Relaxed crystal structures

CdZn15Ge16P32 (I-4), relaxed in r2SCAN:
{"group": "I-4", "cell": {"a": 10.931, "c": 21.492}, "sites": [["Cd", "2a", 0, 0, 0], ["Zn", "2b", 0, 0, 0.5], ["Zn", "4f", 0, 0.5, 0.0002], ["Zn", "8g", 0.0005, 0.2497, 0.625], ["Zn", "8g", 0.001, 0.2523, 0.1262], ["Zn", "8g", 0.2496, 0.7501, 0.7499], ["Ge", "2c", 0, 0.5, 0.25], ["Ge", "2d", 0, 0.5, 0.75], ["Ge", "4e", 0, 0, 0.2499], ["Ge", "8g", 0.0004, 0.2524, 0.8743], ["Ge", "8g", 0.0002, 0.7504, 0.3749], ["Ge", "8g", 0.2475, 0.7522, 0.5003], ["P", "8g", 0.1218, 0.3746, 0.3121], ["P", "8g", 0.1223, 0.8746, 0.8126], ["P", "8g", 0.1233, 0.1253, 0.4373], ["P", "8g", 0.1233, 0.3766, 0.8121], ["P", "8g", 0.123, 0.8748, 0.3122], ["P", "8g", 0.1252, 0.627, 0.9378], ["P", "8g", 0.1248, 0.6276, 0.4375], ["P", "8g", 0.1326, 0.1341, 0.9338]]}

Zn15Ge16BiP32 (I-4), relaxed in r2SCAN:
{"group": "I-4", "cell": {"a": 10.98, "c": 21.544}, "sites": [["Zn", "2a", 0, 0, 0], ["Zn", "4f", 0, 0.5, 0.0002], ["Zn", "8g", 0.0008, 0.2491, 0.8748], ["Zn", "8g", 0.0045, 0.2553, 0.3722], ["Zn", "8g", 0.2499, 0.25, 0.7497], ["Ge", "2c", 0, 0.5, 0.25], ["Ge", "2d", 0, 0.5, 0.75], ["Ge", "4e", 0, 0, 0.2498], ["Ge", "8g", 0.0002, 0.2493, 0.1253], ["Ge", "8g", 0.0007, 0.7441, 0.6272], ["Ge", "8g", 0.2434, 0.756, 0.0003], ["Bi", "2b", 0, 0, 0.5], ["P", "8g", 0.1214, 0.1231, 0.063], ["P", "8g", 0.1215, 0.3747, 0.1882], ["P", "8g", 0.1219, 0.6241, 0.8117], ["P", "8g", 0.122, 0.8743, 0.6876], ["P", "8g", 0.1231, 0.8746, 0.1879], ["P", "8g", 0.1239, 0.628, 0.0624], ["P", "8g", 0.1254, 0.6261, 0.5621], ["P", "8g", 0.1443, 0.1451, 0.5717]]}

LuZn15Ge16P32 (I-4), relaxed in r2SCAN:
{"group": "I-4", "cell": {"a": 10.964, "c": 21.541}, "sites": [["Lu", "2a", 0, 0, 0], ["Zn", "2b", 0, 0, 0.5], ["Zn", "4f", 0, 0.5, 0.0002], ["Zn", "8g", 0.0003, 0.2487, 0.6253], ["Zn", "8g", 0.0025, 0.2527, 0.1264], ["Zn", "8g", 0.2498, 0.7499, 0.2499], ["Ge", "2c", 0, 0.5, 0.25], ["Ge", "2d", 0, 0.5, 0.75], ["Ge", "4e", 0, 0, 0.25], ["Ge", "8g", 0, 0.2501, 0.3747], ["Ge", "8g", 0.0009, 0.7443, 0.873], ["Ge", "8g", 0.2444, 0.2447, 0.5004], ["P", "8g", 0.1216, 0.1241, 0.4369], ["P", "8g", 0.1225, 0.3752, 0.3121], ["P", "8g", 0.1222, 0.6243, 0.6885], ["P", "8g", 0.1222, 0.8744, 0.8124], ["P", "8g", 0.1227, 0.8746, 0.3121], ["P", "8g", 0.1244, 0.6276, 0.4375], ["P", "8g", 0.1251, 0.3742, 0.5624], ["P", "8g", 0.1364, 0.1408, 0.932]]}

MnZn15Ge16P32 (I-4), relaxed in r2SCAN:
{"group": "I-4", "cell": {"a": 10.912, "c": 21.467}, "sites": [["Mn", "2a", 0, 0, 0], ["Zn", "2b", 0, 0, 0.5], ["Zn", "4f", 0, 0.5, 0.0001], ["Zn", "8g", 0.0004, 0.2503, 0.1252], ["Zn", "8g", 0.0002, 0.2497, 0.625], ["Zn", "8g", 0.2499, 0.2499, 0.25], ["Ge", "2c", 0, 0.5, 0.25], ["Ge", "2d", 0, 0.5, 0.75], ["Ge", "4e", 0, 0, 0.2499], ["Ge", "8g", 0.0002, 0.2512, 0.8747], ["Ge", "8g", 0.0001, 0.75, 0.3749], ["Ge", "8g", 0.2487, 0.2488, 0.4999], ["P", "8g", 0.1228, 0.375, 0.3124], ["P", "8g", 0.1232, 0.3757, 0.8123], ["P", "8g", 0.1229, 0.8748, 0.3124], ["P", "8g", 0.1227, 0.8748, 0.8126], ["P", "8g", 0.124, 0.1262, 0.4374], ["P", "8g", 0.125, 0.6273, 0.4375], ["P", "8g", 0.1252, 0.6268, 0.9376], ["P", "8g", 0.1273, 0.1302, 0.9366]]}

Zn15Ge16AsP32 (I-4), no spin, relaxed in r2SCAN:
{"group": "I-4", "cell": {"a": 10.975, "c": 21.346}, "sites": [["Zn", "2a", 0, 0, 0], ["Zn", "4f", 0, 0.5, 0.0003], ["Zn", "8g", 0.0005, 0.2498, 0.8744], ["Zn", "8g", 0.0021, 0.2517, 0.3749], ["Zn", "8g", 0.2501, 0.2503, 0.7498], ["Ge", "2c", 0, 0.5, 0.25], ["Ge", "2d", 0, 0.5, 0.75], ["Ge", "4e", 0, 0, 0.2505], ["Ge", "8g", 0.0003, 0.249, 0.1256], ["Ge", "8g", 0.0006, 0.7483, 0.6248], ["Ge", "8g", 0.2436, 0.7559, 0.0003], ["As", "2b", 0, 0, 0.5], ["P", "8g", 0.1216, 0.1229, 0.0633], ["P", "8g", 0.1231, 0.375, 0.1875], ["P", "8g", 0.1248, 0.6229, 0.8126], ["P", "8g", 0.1224, 0.875, 0.6869], ["P", "8g", 0.1229, 0.8749, 0.1882], ["P", "8g", 0.1237, 0.6289, 0.0626], ["P", "8g", 0.1258, 0.6262, 0.5622], ["P", "8g", 0.1353, 0.1365, 0.5638]]}

CrZn15Ge16P32 (I-4), relaxed in r2SCAN:
{"group": "I-4", "cell": {"a": 10.937, "c": 21.349}, "sites": [["Cr", "2a", 0, 0, 0], ["Zn", "2b", 0, 0, 0.5], ["Zn", "4f", 0, 0.5, 0.0003], ["Zn", "8g", 0.0002, 0.2487, 0.1237], ["Zn", "8g", 0.0001, 0.7504, 0.6257], ["Zn", "8g", 0.2494, 0.2495, 0.7504], ["Ge", "2c", 0, 0.5, 0.25], ["Ge", "2d", 0, 0.5, 0.75], ["Ge", "4e", 0, 0, 0.2492], ["Ge", "8g", 0.0003, 0.75, 0.3745], ["Ge", "8g", 0.0007, 0.7489, 0.876], ["Ge", "8g", 0.246, 0.7537, 0.5004], ["P", "8g", 0.1224, 0.1252, 0.3119], ["P", "8g", 0.1221, 0.1251, 0.8136], ["P", "8g", 0.123, 0.6251, 0.8123], ["P", "8g", 0.1231, 0.8749, 0.4369], ["P", "8g", 0.1244, 0.372, 0.4373], ["P", "8g", 0.124, 0.6247, 0.3126], ["P", "8g", 0.1256, 0.6258, 0.5625], ["P", "8g", 0.1281, 0.8684, 0.9399]]}

CrZn15Ge16P32 (I-4), relaxed in HSE06:
{"group": "I-4", "cell": {"a": 11.043, "c": 21.215}, "sites": [["Cr", "2a", 0, 0, 0], ["Zn", "2b", 0, 0, 0.5], ["Zn", "4f", 0, 0.5, 0.0004], ["Zn", "8g", 0, 0.2496, 0.6257], ["Zn", "8g", 0.0006, 0.2487, 0.1237], ["Zn", "8g", 0.2495, 0.2495, 0.7505], ["Ge", "2c", 0, 0.5, 0.25], ["Ge", "2d", 0, 0.5, 0.75], ["Ge", "4e", 0, 0, 0.2491], ["Ge", "8g", 0.0004, 0.75, 0.3744], ["Ge", "8g", 0.0008, 0.7488, 0.8761], ["Ge", "8g", 0.2458, 0.7541, 0.5006], ["P", "8g", 0.1201, 0.1251, 0.3119], ["P", "8g", 0.1198, 0.1251, 0.8137], ["P", "8g", 0.1207, 0.6251, 0.8123], ["P", "8g", 0.1217, 0.6246, 0.3125], ["P", "8g", 0.123, 0.8727, 0.4369], ["P", "8g", 0.1243, 0.3697, 0.4371], ["P", "8g", 0.1258, 0.3723, 0.9375], ["P", "8g", 0.1285, 0.8653, 0.9399]]}

ScZn15Ge16P32 (I-4), relaxed in r2SCAN:
{"group": "I-4", "cell": {"a": 10.949, "c": 21.479}, "sites": [["Sc", "2a", 0, 0, 0], ["Zn", "2b", 0, 0, 0.5], ["Zn", "4f", 0, 0.5, 0.0002], ["Zn", "8g", 0.0003, 0.2491, 0.6253], ["Zn", "8g", 0.0021, 0.2521, 0.1259], ["Zn", "8g", 0.2499, 0.2499, 0.7502], ["Ge", "2c", 0, 0.5, 0.25], ["Ge", "2d", 0, 0.5, 0.75], ["Ge", "4e", 0, 0, 0.2498], ["Ge", "8g", 0, 0.2498, 0.3748], ["Ge", "8g", 0.0008, 0.7463, 0.8738], ["Ge", "8g", 0.2458, 0.2459, 0.5], ["P", "8g", 0.1222, 0.1245, 0.437], ["P", "8g", 0.1227, 0.3752, 0.3123], ["P", "8g", 0.1232, 0.6235, 0.6881], ["P", "8g", 0.1226, 0.8744, 0.8124], ["P", "8g", 0.1227, 0.8747, 0.312], ["P", "8g", 0.1243, 0.628, 0.4375], ["P", "8g", 0.1257, 0.3742, 0.5624], ["P", "8g", 0.1326, 0.1362, 0.9339]]}

MgZn15Ge16P32 (I-4), relaxed in r2SCAN:
{"group": "I-4", "cell": {"a": 10.928, "c": 21.479}, "sites": [["Mg", "2a", 0, 0, 0], ["Zn", "2b", 0, 0, 0.5], ["Zn", "4f", 0, 0.5, 0.0002], ["Zn", "8g", 0.0003, 0.2495, 0.625], ["Zn", "8g", 0.0005, 0.2513, 0.1257], ["Zn", "8g", 0.2498, 0.7501, 0.7499], ["Ge", "2c", 0, 0.5, 0.25], ["Ge", "2d", 0, 0.5, 0.75], ["Ge", "4e", 0, 0, 0.2499], ["Ge", "8g", 0.0004, 0.2524, 0.8743], ["Ge", "8g", 0.0001, 0.7501, 0.3749], ["Ge", "8g", 0.2478, 0.2478, 0.4997], ["P", "8g", 0.1223, 0.3749, 0.3122], ["P", "8g", 0.1224, 0.8746, 0.8126], ["P", "8g", 0.1233, 0.1256, 0.4373], ["P", "8g", 0.1234, 0.3764, 0.8121], ["P", "8g", 0.1228, 0.8748, 0.3123], ["P", "8g", 0.1253, 0.6266, 0.9377], ["P", "8g", 0.125, 0.6275, 0.4375], ["P", "8g", 0.1306, 0.1336, 0.9348]]}

BeZn15Ge16P32 (I-4), relaxed in r2SCAN:
{"group": "I-4", "cell": {"a": 10.864, "c": 21.438}, "sites": [["Be", "2a", 0, 0, 0], ["Zn", "2b", 0, 0, 0.5], ["Zn", "4f", 0, 0.5, 0.0002], ["Zn", "8g", 0.0007, 0.2476, 0.8761], ["Zn", "8g", 0.0006, 0.2503, 0.375], ["Zn", "8g", 0.2496, 0.2498, 0.75], ["Ge", "2c", 0, 0.5, 0.25], ["Ge", "2d", 0, 0.5, 0.75], ["Ge", "4e", 0, 0, 0.2501], ["Ge", "8g", 0.0005, 0.2474, 0.1242], ["Ge", "8g", 0.0002, 0.7497, 0.6249], ["Ge", "8g", 0.2473, 0.2476, 0.0003], ["P", "8g", 0.1177, 0.8799, 0.059], ["P", "8g", 0.123, 0.1248, 0.6872], ["P", "8g", 0.1225, 0.6266, 0.1871], ["P", "8g", 0.1236, 0.1247, 0.1877], ["P", "8g", 0.1241, 0.6245, 0.6871], ["P", "8g", 0.1249, 0.3729, 0.0628], ["P", "8g", 0.1252, 0.3735, 0.5625], ["P", "8g", 0.1268, 0.8712, 0.5622]]}

Zn15Ge16SbP32 (I-4), relaxed in r2SCAN:
{"group": "I-4", "cell": {"a": 10.973, "c": 21.518}, "sites": [["Zn", "2a", 0, 0, 0], ["Zn", "4f", 0, 0.5, 0.0002], ["Zn", "8g", 0.0007, 0.2492, 0.8748], ["Zn", "8g", 0.0042, 0.2545, 0.3727], ["Zn", "8g", 0.2499, 0.25, 0.7497], ["Ge", "2c", 0, 0.5, 0.25], ["Ge", "2d", 0, 0.5, 0.75], ["Ge", "4e", 0, 0, 0.2498], ["Ge", "8g", 0.0005, 0.2493, 0.1254], ["Ge", "8g", 0.0008, 0.7449, 0.6268], ["Ge", "8g", 0.2437, 0.7558, 0.0004], ["Sb", "2b", 0, 0, 0.5], ["P", "8g", 0.1217, 0.1233, 0.0629], ["P", "8g", 0.1221, 0.3748, 0.188], ["P", "8g", 0.1222, 0.8744, 0.6876], ["P", "8g", 0.1226, 0.624, 0.8119], ["P", "8g", 0.123, 0.8746, 0.1878], ["P", "8g", 0.1238, 0.6281, 0.0625], ["P", "8g", 0.1254, 0.6262, 0.5622], ["P", "8g", 0.142, 0.1429, 0.5701]]}
